Relaxed surfaces of CoPSe (Pbca)

Miller indices refer to the conventional cell with roughly a = 5.5 Å, b = 5.6 Å, c = 11.1 Å. A slab's termination, or an adsorbate's site, needn't be the most stable one. Unless it was free, the lattice is the bulk crystal's, which may come from another functional.

A (001) slab (8 Co, 8 P and 8 Se atoms), relaxed in PBEsol:
24
Lattice="5.5214 0 0 0 5.596 0 0 0 23.4802" pbc="T T F"
Se 0.688 0.199 7.098
Se 2.073 2.997 7.098
Co 2.777 0.947 7.81
Co 5.505 3.745 7.81
P 4.799 1.706 8.199
P 3.484 4.504 8.199
P 2.002 1.094 9.747
P 0.759 3.892 9.747
Co 0.061 1.912 10.306
Co 2.7 4.71 10.306
Se 3.423 2.537 10.936
Se 4.859 5.335 10.936
Se 0.662 2.537 12.544
Se 2.099 5.335 12.544
Co 2.821 1.912 13.174
Co 5.461 4.71 13.174
P 4.763 1.094 13.733
P 3.519 3.892 13.733
P 2.038 1.706 15.281
P 0.723 4.504 15.281
Co 0.017 0.947 15.671
Co 2.744 3.745 15.671
Se 3.448 0.199 16.383
Se 4.834 2.997 16.383

A (010) slab (16 Co, 16 P and 16 Se atoms), relaxed in PBEsol:
48
Lattice="5.5214 0 0 0 11.062 0 0 0 24.4436" pbc="T T F"
Se 0.674 7.588 6.953
Se 3.435 9.005 6.953
P 4.699 0.579 7.807
P 1.938 4.952 7.807
Co 2.741 6.892 7.76
Co 5.502 9.701 7.76
P 4.789 6.296 8.316
P 2.028 10.297 8.316
Co 2.834 1.272 8.552
Co 0.073 4.259 8.552
Se 0.663 2 8.953
Se 3.424 3.531 8.953
Se 2.086 7.505 9.817
Se 4.847 9.088 9.817
Co 5.448 6.86 10.424
Co 2.687 9.733 10.424
P 3.526 0.679 10.473
P 0.766 4.852 10.473
Co 5.476 1.342 11.228
Co 2.715 4.189 11.228
P 3.479 6.241 11.211
P 0.719 10.352 11.211
Se 2.125 1.969 11.84
Se 4.885 3.562 11.84
Se 0.636 7.5 12.603
Se 3.397 9.093 12.603
P 4.803 0.71 13.233
P 2.042 4.821 13.233
Co 2.807 6.873 13.215
Co 0.046 9.72 13.215
Co 2.834 1.329 14.02
Co 0.073 4.202 14.02
P 4.756 6.21 13.97
P 1.995 10.383 13.97
Se 0.675 1.974 14.627
Se 3.435 3.557 14.627
Se 2.097 7.531 15.49
Se 4.858 9.062 15.49
Co 5.448 6.803 15.892
Co 2.688 9.79 15.892
P 3.493 0.765 16.127
P 0.733 4.766 16.127
P 3.583 6.11 16.636
P 0.822 10.483 16.636
Co 0.02 1.361 16.683
Co 2.78 4.17 16.683
Se 2.086 2.057 17.49
Se 4.847 3.474 17.49

A (100) slab (16 Co, 16 P and 16 Se atoms), relaxed in PBEsol:
48
Lattice="5.596 0 0 0 11.062 0 0 0 23.7385" pbc="T T F"
Se 3.182 1.996 7.008
Se 5.212 7.527 7.008
P 1.962 4.978 7.216
P 0.836 10.509 7.216
Co 3.773 4.133 7.794
Co 4.621 9.664 7.794
Co 1.079 1.389 7.924
Co 1.719 6.921 7.924
Se 0.381 3.578 8.224
Se 2.417 9.109 8.224
P 4.57 0.734 8.419
P 3.824 6.265 8.419
P 1.816 0.665 9.784
P 0.982 6.196 9.784
Se 3.174 3.526 9.854
Se 5.22 9.057 9.854
Co 3.804 1.306 10.438
Co 4.59 6.837 10.438
Co 0.982 4.159 10.55
Co 1.816 9.69 10.55
Se 0.372 1.933 11.133
Se 2.426 7.464 11.133
P 4.574 4.792 11.222
P 3.82 10.323 11.222
P 1.776 4.792 12.516
P 1.022 10.323 12.516
Se 3.17 1.933 12.606
Se 5.224 7.464 12.606
Co 3.78 4.159 13.189
Co 4.614 9.69 13.189
Co 1.006 1.306 13.3
Co 1.792 6.837 13.3
Se 0.376 3.526 13.885
Se 2.422 9.057 13.885
P 4.614 0.665 13.954
P 3.78 6.196 13.954
P 1.772 0.734 15.319
P 1.026 6.265 15.319
Se 3.18 3.578 15.514
Se 5.215 9.109 15.514
Co 3.877 1.389 15.814
Co 4.517 6.921 15.814
Co 0.975 4.133 15.945
Co 1.823 9.664 15.945
P 4.76 4.978 16.522
P 3.634 10.509 16.522
Se 0.384 1.996 16.73
Se 2.414 7.527 16.73

A (111) slab (24 Co, 24 P and 24 Se atoms), relaxed in PBEsol:
72
Lattice="7.8614 0 0 3.878 11.7395 0 0 0 26.0713" pbc="T T F"
Se 8.936 8.409 7.076
Se 3.36 5.623 7.723
Se 7.244 5.428 8.026
P 6.059 3.215 8.074
Co 3.064 7.961 8.26
Co 7.025 7.835 8.397
P 7.679 9.82 8.539
Se 5.817 11.408 8.617
P 0.939 2.67 9.087
Co 5.073 4.694 9.243
Co 9.314 4.749 9.16
P 5.071 8.266 9.197
P 10.66 9.649 9.478
Co 6.849 1.909 9.55
Co 2.716 1.631 9.681
P 3.248 3.751 9.845
Se 9.994 6.84 9.953
Se 4.858 0.79 10.152
P 8.01 7.998 10.294
Co 4.664 10.105 10.397
Co 8.731 10.117 10.383
P 6.14 3.544 10.74
Se 5.195 6.507 10.729
Se 7.797 0.47 11.174
Se 8.128 4.693 11.153
Se 6.739 10.398 11.607
P 1.871 1.674 11.67
Co 7.271 6.778 11.911
Co 3.247 6.74 12.013
Se 3.276 4.355 12.101
P 3.842 8.862 12.089
P 4.838 1.32 12.535
Se 9.739 10.063 12.511
Co 5.353 3.438 12.807
Co 1.294 3.396 12.905
P 9.167 7.025 13.013
P 6.767 8.559 13.058
Co 2.9 0.448 13.166
Co 6.703 0.406 13.264
P 7.218 2.525 13.536
Se 6.195 5.52 13.56
P 4.231 6.722 13.982
Se 4.796 11.229 13.971
Co 4.825 8.844 14.058
Co 8.663 8.806 14.16
P 2.324 2.17 14.402
Se 9.195 5.186 14.465
Se 4.258 3.374 14.898
Se 7.806 10.891 14.919
P 5.916 0.301 15.331
Se 10.738 9.077 15.342
Co 3.409 5.479 15.674
Co 7.202 5.466 15.688
P 7.923 7.586 15.777
Se 7.198 3.054 15.92
Se 5.939 8.744 16.119
P 0.947 0.094 16.226
Co 1.479 2.213 16.391
Co 5.207 1.935 16.521
P 5.274 5.935 16.593
Co 10.861 10.89 16.829
P 3.001 7.318 16.874
Co 6.62 10.835 16.912
P 3.255 1.174 16.984
Se 2.255 4.176 17.455
P 8.255 5.764 17.532
Co 8.909 7.749 17.675
Co 5.008 7.623 17.811
P 5.996 0.63 17.997
Se 8.69 10.156 18.045
Se 4.712 9.961 18.348
Se 6.997 7.174 18.995

A (311) slab (48 Co, 48 P and 48 Se atoms), relaxed in PBEsol:
144
Lattice="12.3969 0 0 -4.8188 15.9654 0 0 0 25.2409" pbc="T T F"
P 8.669 8.922 7.475
Se 2.971 12.058 7.542
P 11.998 0.968 7.676
Se -0.534 10.848 7.693
P 1.639 7.997 7.936
Co 1.787 10.128 7.997
Co 10.285 2.087 8.082
Se 8.061 2.595 8.062
Se 3.427 15.125 8.096
P 0.202 15.343 8.108
Se -3.164 14.457 8.233
Co 6.584 0.813 8.299
Se 1.58 1.993 8.301
Co 7.105 8.167 8.543
Co -1.91 9.052 8.452
Co 3.174 0.32 8.583
Se 9.394 5.452 8.603
P 4.741 1.797 8.741
Co 7.067 15.169 8.823
P 6.043 4.599 8.87
Se 2.867 4.812 8.865
Co 3.269 7.113 9.003
P 3.45 9.231 8.965
P 9.966 0.252 9.193
Se -0.293 7.538 9.22
P 4.566 12.051 9.283
P 9.008 7.591 9.405
Co -0.824 5.265 9.496
Se 5.553 6.79 9.528
P 11.342 3.103 9.601
Co 2.977 13.344 9.657
Se 0.706 13.849 9.845
P -2.319 10.519 9.938
Co -0.762 11.979 9.934
Se 6.611 13.19 9.926
Co 4.526 3.494 10.042
Co 7.866 4.143 9.967
Se 6.768 9.776 10.043
Se 0.956 10.422 10.05
P -2.619 13.225 10.166
Co 8.264 11.592 10.29
P 1.101 4.649 10.409
Se 6.883 0.776 10.516
Co 4.489 10.316 10.502
Co 0.757 2.462 10.576
P 3.49 0.03 10.684
Se 0.327 0.111 10.683
P 2.313 7.381 10.92
P 2.7 11.589 11.016
Se 9.554 2.877 11.083
P 6.391 2.99 11.103
Co 9.132 0.548 11.211
Se 2.99 2.233 11.308
Co 0.512 8.532 11.339
P 3.937 14.367 11.289
P 7.653 5.724 11.482
Se -1.59 5.716 11.581
Co 9.116 7.376 11.611
Se -1.75 9.15 11.747
Co 0.488 15.404 11.732
Se 4.256 5.037 11.821
Co -2.798 14.797 11.762
Co 5.809 6.839 11.929
Se 4.119 8.485 11.933
P 7.271 8.491 11.994
Co 1.987 5.669 12.207
Se -0.492 12.039 12.243
Co 5.786 13.691 12.244
P 6.15 15.895 12.191
P 8.575 11.283 12.412
Se 5.397 11.35 12.409
P -0.162 2.753 12.571
P 0.162 6.795 12.67
P -0.997 14.23 12.829
Se 2.181 14.163 12.832
Co 10.41 3.878 13.034
Co 1.792 11.822 12.996
Se 8.07 13.474 12.998
P 1.428 9.618 13.05
P 5.126 1.057 13.247
Se 8.278 1.062 13.308
Co 6.587 2.708 13.312
Se 8.14 4.511 13.419
Se 1.75 0.397 13.494
Co 7.09 10.109 13.508
Co -2.021 10.716 13.479
Co 3.281 2.172 13.63
Se 1.59 3.832 13.66
P 4.744 3.823 13.759
Co 11.885 1.016 13.902
Se 9.407 7.315 13.932
Co 3.265 9 14.029
P 3.641 11.146 13.952
P 6.006 6.558 14.138
Se 2.843 6.67 14.158
P 4.878 13.924 14.225
P 10.084 2.166 14.321
Se -0.327 9.437 14.558
P 8.907 9.518 14.557
Co -0.757 7.086 14.664
Se 5.514 8.771 14.725
Co 3.089 15.197 14.738
P -1.101 4.898 14.832
Co -0.686 13.921 14.951
P -2.2 12.288 15.075
Co 7.871 6.054 15.199
Se 6.622 15.091 15.191
Se 0.81 15.737 15.198
Co 4.531 5.405 15.274
Se 0.968 12.323 15.315
Co -4.057 13.534 15.306
P -2.5 14.994 15.303
Se 6.872 11.664 15.396
P 1.055 6.445 15.64
Co 4.602 12.169 15.584
Se 6.844 2.758 15.713
Co 0.824 4.283 15.745
P 3.389 1.957 15.836
Se 0.293 2.01 16.021
P 2.43 9.295 16.048
P 3.013 13.462 15.958
Co 9.128 2.434 16.238
P 8.947 0.317 16.275
Se 9.53 4.735 16.376
P 6.354 4.949 16.37
Co 0.512 10.344 16.418
P 7.656 7.75 16.5
Se 3.003 4.095 16.638
Co 5.292 1.381 16.697
Co 9.223 9.228 16.658
Co 1.91 0.496 16.789
Se -1.58 7.555 16.939
Co 5.813 8.735 16.942
Se -1.655 11.056 17.008
P 7.376 10.17 17.133
Se 4.152 10.388 17.145
Se 4.336 6.953 17.179
Co 2.112 7.46 17.159
Co 5.791 15.385 17.243
P 10.758 1.55 17.305
Se -4.284 14.665 17.548
P 0.399 8.579 17.565
Se 4.607 13.455 17.699
P 3.728 0.626 17.766

A (110) slab (24 Co, 24 P and 24 Se atoms), relaxed in PBEsol:
72
Lattice="7.8614 0 0 0 11.062 0 0 0 27.3785" pbc="T T F"
Se 1.22 9.712 6.887
P 0.093 0.506 7.617
Co 3.172 9.647 8.195
Co 7.06 9.705 8.268
Se 3.413 7.279 8.428
P 2.811 0.564 8.833
Se 7.164 7.457 8.789
P 5.134 10.306 9.006
Se 3.847 3.527 9.387
Co 0.882 1.202 9.501
Co 4.625 1.3 9.639
P 5.74 4.888 9.565
Co 1.416 6.933 10.02
P 0.121 10.337 10.044
Co 5.125 6.872 10.1
Se 2.135 9.152 10.118
Se 6.753 2.003 10.399
P 0.869 4.959 10.631
P 3.255 6.24 10.984
Se 5.207 9.067 10.975
Co 6.815 4.202 11.346
Co 2.691 4.182 11.448
P 3.816 0.677 11.525
Se 1.849 1.965 11.483
P 6.174 6.241 11.909
Se 0.27 7.508 11.955
Co 7.263 9.726 11.987
Co 3.242 9.723 12.105
P 6.749 0.737 12.472
Se 4.805 3.554 12.46
Se 3.291 7.495 12.947
P 1.291 10.344 12.954
Co 4.82 1.343 13.355
Se 7.79 3.557 13.42
P 1.881 4.825 13.427
Co 0.761 1.339 13.466
Co 5.372 6.87 13.913
Co 1.314 6.874 14.024
Se 6.205 9.088 13.959
P 4.253 10.356 13.951
Se 2.843 1.964 14.431
P 4.843 4.813 14.424
P 7.245 6.268 14.907
Se 1.328 9.085 14.918
Co 2.891 4.192 15.273
Se 5.863 1.977 15.423
Co 6.731 4.195 15.391
P 7.821 0.71 15.469
P 2.318 6.208 15.853
Se 4.284 7.496 15.896
Co 3.442 9.713 15.93
Co 7.18 9.733 16.033
P 2.879 0.709 16.395
Se 0.927 3.536 16.404
P 5.264 10.49 16.747
Se 7.242 7.534 16.98
Co 1.008 1.341 17.278
Se 3.998 3.621 17.26
P 6.012 4.806 17.335
Co 4.717 1.402 17.358
Co 1.508 6.831 17.74
P 0.393 10.419 17.814
Co 5.252 6.733 17.878
Se 2.286 9.059 17.992
P 0.999 4.775 18.372
P 3.323 6.095 18.546
Se 6.831 1.926 18.59
Se 2.72 1.748 18.951
Co 6.935 4.174 19.111
Co 2.962 4.116 19.183
P 6.041 6.037 19.762
Se 4.913 4.181 20.492

A (311) slab (48 Co, 48 P and 48 Se atoms), relaxed in PBEsol:
144
Lattice="12.3969 0 0 -4.8188 15.9654 0 0 0 24.8395" pbc="T T F"
P -1.377 14.304 7.106
Se 10.486 0.747 7.296
P 2.124 5.637 7.502
Se 2.842 0.442 7.616
P 4.133 12.653 7.674
Co 4.591 14.727 7.741
Se 10.817 3.84 7.896
P 7.564 4.088 7.898
Co 0.421 6.766 7.909
Se -1.802 7.28 7.889
Se 4.214 3.249 8.078
Co 9.146 5.497 8.106
Se 4.101 6.683 8.112
Co -2.474 12.904 8.342
Co 0.183 13.473 8.273
Co 5.722 5.03 8.366
Se -0.499 10.071 8.413
P 7.303 6.497 8.512
P 8.615 9.3 8.646
Se 5.398 9.506 8.621
Co 2.029 3.892 8.691
Co 5.814 11.82 8.756
P 6.137 13.902 8.788
P 0.111 4.937 9.034
Se 2.137 12.232 8.979
P 12.022 0.789 9.091
Se 8.208 11.54 9.241
Co 1.692 9.917 9.308
Co 10.37 2.041 9.421
P 1.462 7.769 9.439
P -0.897 12.097 9.417
Se 8.069 2.553 9.618
Se 3.429 15.113 9.611
P 0.23 15.163 9.568
Co 6.573 0.75 9.725
Co 7.076 8.205 9.803
Co -2.011 8.798 9.805
Se 1.562 1.988 9.929
Se -3.026 14.436 9.898
Co 3.239 0.335 9.971
P 4.75 1.966 9.991
P 3.634 9.341 10.19
Se 9.42 5.442 10.326
Co 7.093 15.007 10.313
Co 3.286 7.146 10.388
P 6.015 4.707 10.473
Se 2.867 4.813 10.549
P 10.024 0.26 10.717
P 4.834 12.1 10.66
Se -0.322 7.543 10.923
P 8.908 7.654 10.92
Co -0.734 5.223 11.042
Se 5.524 6.928 11.05
P 11.292 3.068 11.094
Co 3.011 13.23 11.057
P -2.227 10.356 11.347
Se 0.95 10.36 11.417
Co 7.83 4.099 11.505
Co -0.751 11.996 11.508
Se 0.747 13.855 11.485
Co 4.568 3.524 11.6
Se 6.794 9.769 11.554
Co 8.362 11.544 11.71
Se 6.653 13.18 11.708
P -2.578 13.192 11.846
Se 6.858 0.72 11.996
Co 4.515 10.389 11.965
Co 0.732 2.447 12.12
P 1.104 4.625 12.071
Se 0.35 0.102 12.236
P 3.487 0.057 12.168
P 2.366 7.408 12.407
P 2.686 11.51 12.432
Se 9.521 2.851 12.603
Co 9.139 0.506 12.72
P 6.384 2.896 12.671
Se 3.013 2.233 12.844
P 3.949 14.294 12.769
Co 0.537 8.53 12.874
P 7.63 5.726 12.993
Se -1.601 5.738 13.131
Co 9.087 7.374 13.129
Co 0.484 15.394 13.24
Co 5.804 6.922 13.331
Se -1.742 9.149 13.286
Co -2.778 14.819 13.335
Se 4.305 5.063 13.354
Se 4.102 8.559 13.422
P 7.279 8.562 13.492
P 6.157 15.851 13.745
Co 2.041 5.689 13.782
Se -0.472 11.99 13.79
Co 5.786 13.695 13.797
P 8.541 11.264 13.919
Se 5.374 11.375 13.917
P -0.153 2.693 14.123
P 0.218 6.818 14.18
Se 2.185 14.105 14.291
P -0.963 14.211 14.366
Co 10.356 3.911 14.527
Co 1.766 11.772 14.451
Se 8.029 13.477 14.514
P 1.419 9.577 14.649
P 5.121 0.987 14.849
Se 8.309 0.965 14.911
Co 6.632 2.618 14.869
Se 8.078 4.482 14.941
Co 7.064 10.12 15.035
Co -2.024 10.713 15.037
Co 3.298 2.203 15.115
Se 1.802 0.4 15.221
Se 1.623 3.805 15.228
P 4.822 3.755 15.271
Co 11.898 0.912 15.419
P 5.949 6.821 15.422
P 3.59 11.149 15.4
Co 3.36 9.001 15.531
Se 9.241 7.379 15.598
P 10.246 2.164 15.748
P 4.941 13.982 15.805
Se 2.915 6.686 15.861
P -1.085 5.016 16.052
Co -0.762 7.098 16.083
Co 3.023 15.027 16.148
Se -0.346 9.412 16.218
P 8.834 9.618 16.194
P -2.251 12.422 16.327
Se 5.551 8.847 16.426
Co 7.526 6.015 16.498
Co -0.67 13.888 16.473
Co 4.869 5.445 16.566
Se 0.951 12.235 16.727
Co 8.303 13.422 16.733
Se 0.839 15.669 16.761
Co 4.632 12.152 16.93
P -2.512 14.83 16.941
Se 6.632 15.078 16.943
Se 6.854 11.639 16.951
Co 0.462 4.191 17.098
Se 7.029 2.51 17.224
P 0.919 6.265 17.166
P 2.928 13.281 17.337
Se -0.616 2.206 17.543
P 6.429 4.614 17.734

A (211) slab (40 Co, 40 P and 40 Se atoms), relaxed in PBEsol with the first 36 atoms held:
120
Lattice="12.3969 0 0 5.0521 11.4116 0 0 0 25.8785" pbc="T T F"
Co 5.813 5.968 10.919
Se 3.009 1.281 11.029
Se 4.272 4.165 11.084
Co 14.183 10.994 11.136
Co 14.4 4.844 11.382
P 12.577 6.04 11.62
P 13.84 8.866 11.571
Co 10.373 10.004 11.842
Co 7.076 9.422 12.005
P 12.217 1.974 12.227
P 16.006 10.56 12.276
Co 10.394 3.171 12.465
Co 15.663 8.432 12.712
Se 8.125 3.85 12.763
Se 9.388 6.733 12.819
Co 6.584 2.046 12.929
P 5.117 0.415 13.089
Se 1.58 3.25 13.095
P 6.017 6.055 13.126
Se 12.08 8.923 13.113
P 8.906 9.001 13.138
Se 8.291 0.395 13.169
P 4.754 3.229 13.175
Se 2.843 6.133 13.15
Co 3.287 1.598 13.335
Se 5.535 8.323 13.445
Se 6.798 11.206 13.5
Co 11.657 6.624 13.552
Co 11.874 0.474 13.798
P 10.051 1.67 14.036
P 11.314 4.496 13.987
Co 7.847 5.634 14.258
Co 4.55 5.052 14.421
P 14.743 9.016 14.643
P 13.48 6.19 14.692
Co 12.92 10.212 14.882
Co 10.331 7.315 7.309
Co 7.19 6.716 7.428
P 17.047 10.892 7.492
Se 8.024 1.121 7.74
P 15.794 7.851 7.722
Se 9.355 4.051 7.845
Co 10.279 0.638 7.883
Co 3.277 5.805 8.037
Se 1.585 0.544 8.158
P 6.045 3.296 8.22
Se 2.84 3.519 8.184
Se 12.146 6.211 8.163
Se 13.383 9.109 8.222
Co 11.604 10.753 8.195
P 10.132 9.155 8.333
P 8.939 6.268 8.44
P 4.769 0.472 8.524
Se 5.541 5.615 8.532
Se 6.769 8.576 8.6
Co 8.321 10.342 8.582
Co 11.567 4.032 8.771
Co 4.472 9.221 8.959
P 11.364 1.879 9.204
P 15.03 10.424 9.225
Co 7.845 2.96 9.394
Co 4.535 2.362 9.55
P 13.502 3.542 9.78
P 14.73 6.358 9.855
Co 12.935 7.54 10.037
Co 0.768 1.398 10.29
Se 10.658 8.201 10.376
Se 11.936 11.1 10.41
Co 9.104 6.406 10.563
Se 9.554 1.881 10.684
P 6.388 1.978 10.685
P 7.631 4.758 10.667
Se 4.115 7.616 10.698
P 7.272 7.613 10.746
P 8.555 10.422 10.733
Se 5.372 10.514 10.734
Se 10.81 4.782 10.754
Co 13.146 4.069 15.109
Se 6.885 2.354 15.232
Se 10.657 10.9 15.185
Co 9.102 9.082 15.379
P 6.382 4.623 15.506
Se 9.56 4.564 15.527
Se 16.498 10.31 15.473
P 3.477 1.645 15.586
Se 12.734 1.769 15.564
P 7.632 7.432 15.612
Se 10.814 7.448 15.563
P 7.258 10.242 15.628
Co 5.749 8.627 15.728
Se 2.983 3.936 15.856
Se 4.26 6.819 15.904
Co 9.117 2.264 15.962
Co 14.414 7.514 16.233
P 12.619 8.695 16.389
P 8.761 0.12 16.466
Co 5.354 1.295 16.706
Co 2.014 0.626 16.891
P 10.932 1.814 17.028
P 12.313 4.656 17.033
Co 10.463 5.859 17.301
Co 15.744 11.097 17.454
Co 6.691 4.688 17.63
P 5.137 3.188 17.724
Se 8.173 6.511 17.722
Se 9.457 9.417 17.728
P 3.861 0.27 17.93
P 4.89 5.801 17.921
P 5.312 8.637 17.852
Se 13.979 5.944 18.042
Se 15.344 8.879 18.036
Se 7.072 0.154 18.084
Se 8.337 3.092 18.112
Co 3.338 4.282 18.06
Co 11.684 9.273 18.198
Co 12.023 3.023 18.375
Se 5.479 10.949 18.428
Se 1.864 2.486 18.533
P 11.529 7.229 18.528
P 10.307 4.181 18.751

A (211) slab (40 Co, 40 P and 40 Se atoms), relaxed in PBEsol with the first 48 atoms held:
120
Lattice="12.3969 0 0 5.0521 11.4116 0 0 0 27.318" pbc="T T F"
Co 10.373 10.004 11.457
Co 7.076 9.422 11.62
P 12.217 1.974 11.842
P 16.006 10.56 11.891
Co 10.394 3.171 12.081
Co 15.663 8.432 12.327
Se 8.125 3.85 12.378
Se 9.388 6.733 12.434
Co 6.584 2.046 12.544
P 5.117 0.415 12.704
Se 1.58 3.25 12.71
P 6.017 6.055 12.741
Se 12.08 8.923 12.728
Se 8.291 0.395 12.784
P 4.754 3.229 12.79
Se 2.843 6.133 12.766
P 8.906 9.001 12.753
Co 3.287 1.598 12.95
Se 5.535 8.323 13.06
Se 6.798 11.206 13.115
Co 11.657 6.624 13.167
Co 11.874 0.474 13.413
P 11.314 4.496 13.603
P 10.051 1.67 13.651
Co 7.847 5.634 13.873
Co 4.55 5.052 14.036
P 13.48 6.19 14.307
P 14.743 9.016 14.258
Co 12.92 10.212 14.497
Co 13.137 4.062 14.743
Se 6.862 2.363 14.85
Se 10.651 10.891 14.794
Co 9.11 9.088 14.96
Se 9.554 4.553 15.144
P 7.643 7.457 15.12
Se 16.503 10.291 15.126
P 3.491 1.685 15.157
Se 12.714 1.763 15.182
P 6.38 4.631 15.169
Se 10.817 7.436 15.2
P 7.28 10.271 15.206
Co 5.813 8.64 15.366
Se 3.009 3.953 15.476
Se 4.272 6.836 15.531
Co 9.131 2.254 15.583
Co 14.4 7.515 15.829
P 8.788 0.126 16.019
P 12.577 8.712 16.068
P 16.981 10.921 7.243
Se 7.908 1.346 7.303
Co 10.223 0.716 7.478
Se 1.537 0.645 7.694
Se 12.787 6.046 7.85
Co 11.647 10.853 7.847
Se 13.338 9.192 7.868
P 10.069 9.414 7.888
P 6.101 3.101 7.951
P 4.744 0.443 8.136
Se 9.319 4.833 8.105
Se 6.696 8.553 8.17
Co 8.2 10.405 8.23
Co 11.635 4.155 8.495
Co 4.543 9.342 8.655
P 11.302 1.978 8.775
P 15.03 10.437 8.831
Co 7.867 3.112 9.13
Co 4.648 2.272 9.246
P 14.463 6.332 9.527
P 13.298 3.518 9.616
Co 12.873 7.664 9.694
Se 10.589 8.189 9.822
Co 0.737 1.431 9.889
Se 11.965 11.13 10.042
Se 4.103 7.555 10.068
Co 9.106 6.34 10.159
Se 9.548 1.91 10.305
P 7.26 7.615 10.264
P 6.456 1.993 10.356
P 7.572 4.853 10.356
P 8.536 10.428 10.355
Se 5.372 10.506 10.365
Se 10.837 4.819 10.479
Se 2.992 1.292 10.639
Se 4.269 4.172 10.588
Co 5.757 6.005 10.598
Co 14.19 11.022 10.776
Co 14.371 4.801 10.993
P 13.837 8.907 11.194
P 12.585 6.123 11.264
Co 5.333 1.3 16.316
Co 2.02 0.689 16.448
P 12.208 4.558 16.596
P 10.955 1.775 16.685
Co 10.424 5.854 16.892
Co 15.728 11.061 17.09
Co 6.661 4.651 17.291
Se 8.151 6.484 17.282
Se 9.355 9.519 17.313
P 5.11 3.154 17.395
Se 13.955 5.852 17.402
P 4.861 5.808 17.539
Se 7.033 0.163 17.633
P 3.813 0.386 17.636
P 5.908 8.783 17.565
Co 3.311 4.321 17.737
Se 8.266 3.073 17.83
Se 15.177 8.858 17.767
Co 11.632 9.269 17.904
Se 5.517 11.019 18.007
Se 1.813 2.47 18.129
Co 11.977 3.064 18.078
P 10.283 4.264 18.33
P 11.424 7.171 18.277
Co 7.802 8.321 18.499
Co 4.409 7.496 18.742
P 13.23 8.531 19.115
Co 13.081 6.412 19.378
P 6.226 7.792 19.681
Se 3.02 5.816 19.756
Se 11.894 4.459 20.043

A (211) slab (40 Co, 40 P and 40 Se atoms), relaxed in PBEsol:
120
Lattice="12.3969 0 0 5.0521 11.4116 0 0 0 25.9371" pbc="T T F"
P 11.952 2.126 7.348
Co 7.022 9.315 7.306
Se 8.026 3.821 7.568
P 15.638 10.538 7.607
Co 10.27 3.325 7.713
Se 9.446 6.786 7.69
Co 15.349 8.466 7.928
Co 6.552 2.072 8.039
Se 1.534 3.201 8.006
Se 2.811 6.103 8.036
Se 12.846 8.622 7.955
Se 8.345 0.345 8.067
P 5.03 0.543 8.103
P 6.017 5.967 8.059
P 8.803 8.936 8.235
P 4.745 3.123 8.369
Se 5.353 8.251 8.354
Se 6.729 11.235 8.409
Co 3.206 1.635 8.461
Co 11.676 6.71 8.611
Co 11.779 0.453 8.808
P 11.361 4.563 9.037
P 9.972 1.701 9.065
Co 7.843 5.664 9.204
Co 4.521 5.017 9.389
P 13.533 6.168 9.664
P 14.71 9.039 9.828
Co 12.959 10.23 9.886
Co 13.146 4.048 10.141
Se 10.664 10.869 10.091
Se 6.896 2.369 10.246
Co 9.11 9.102 10.349
Se 9.552 4.563 10.511
P 6.39 4.658 10.502
P 7.624 7.462 10.464
P 3.498 1.681 10.591
Se 12.707 1.754 10.581
Se 10.826 7.466 10.56
P 7.256 10.285 10.551
Se 16.528 10.288 10.557
Co 5.782 8.638 10.732
Se 2.99 3.947 10.881
Se 4.251 6.813 10.921
Co 9.137 2.259 10.99
Co 14.403 7.487 11.271
P 8.788 0.13 11.41
P 12.579 8.716 11.454
Co 5.326 1.258 11.68
Co 2.016 0.676 11.85
P 10.962 1.823 12.13
P 12.22 4.637 12.061
Co 10.401 5.844 12.286
Se 8.129 6.532 12.565
Se 9.382 9.419 12.649
Co 15.667 11.103 12.566
Co 6.584 4.728 12.737
Se 7.022 0.19 12.926
P 5.121 3.087 12.928
Se 13.976 5.898 12.945
P 6.017 8.724 12.943
P 3.854 0.263 12.994
Se 8.292 3.089 12.992
P 4.75 5.901 13.009
Se 15.246 8.798 13.012
Co 3.287 4.259 13.2
Se 5.541 10.98 13.288
Se 1.742 2.456 13.372
Co 11.653 9.296 13.371
Co 11.867 3.144 13.651
P 11.306 7.165 13.807
P 10.048 4.351 13.877
Co 7.855 8.312 14.088
Co 4.545 7.73 14.257
P 9.689 0.272 14.483
P 13.48 8.858 14.527
Co 7.865 1.501 14.666
Co 13.131 6.729 14.947
Se 5.62 2.175 15.016
Se 6.881 5.041 15.056
Co 4.089 0.35 15.205
P 6.373 7.307 15.347
Se 11.442 1.522 15.377
P 3.48 4.33 15.435
Se 12.716 4.425 15.426
Se 9.561 7.233 15.356
P 7.667 10.114 15.386
Se 10.792 10.111 15.38
P 2.247 1.525 15.473
Co 5.813 11.297 15.588
Se 2.974 6.618 15.691
Co 9.122 4.94 15.796
Se 4.259 9.53 15.846
Co 14.361 10.169 16.051
P 12.609 11.36 16.109
P 8.735 2.819 16.273
Co 5.35 3.971 16.548
Co 2.028 3.324 16.733
P 10.907 4.425 16.9
P 12.296 7.287 16.872
Co 10.489 8.535 17.129
Co 10.592 2.277 17.326
Co 6.665 7.352 17.476
Se 8.194 9.165 17.528
Se 4.518 0.736 17.583
P 5.125 5.865 17.568
P 1.068 0.052 17.702
P 4.841 8.444 17.834
Se 7.06 2.884 17.901
P 3.854 3.021 17.878
Se 8.336 5.787 17.931
Co 3.319 6.916 17.898
Se 13.923 8.643 17.87
Se 9.422 0.365 17.982
Co 6.919 0.522 18.009
Se 12.822 2.202 18.247
Co 11.998 5.662 18.224
P 11.682 9.861 18.33
Se 14.242 5.167 18.369
P 10.316 6.862 18.589
Co 7.901 11.085 18.631
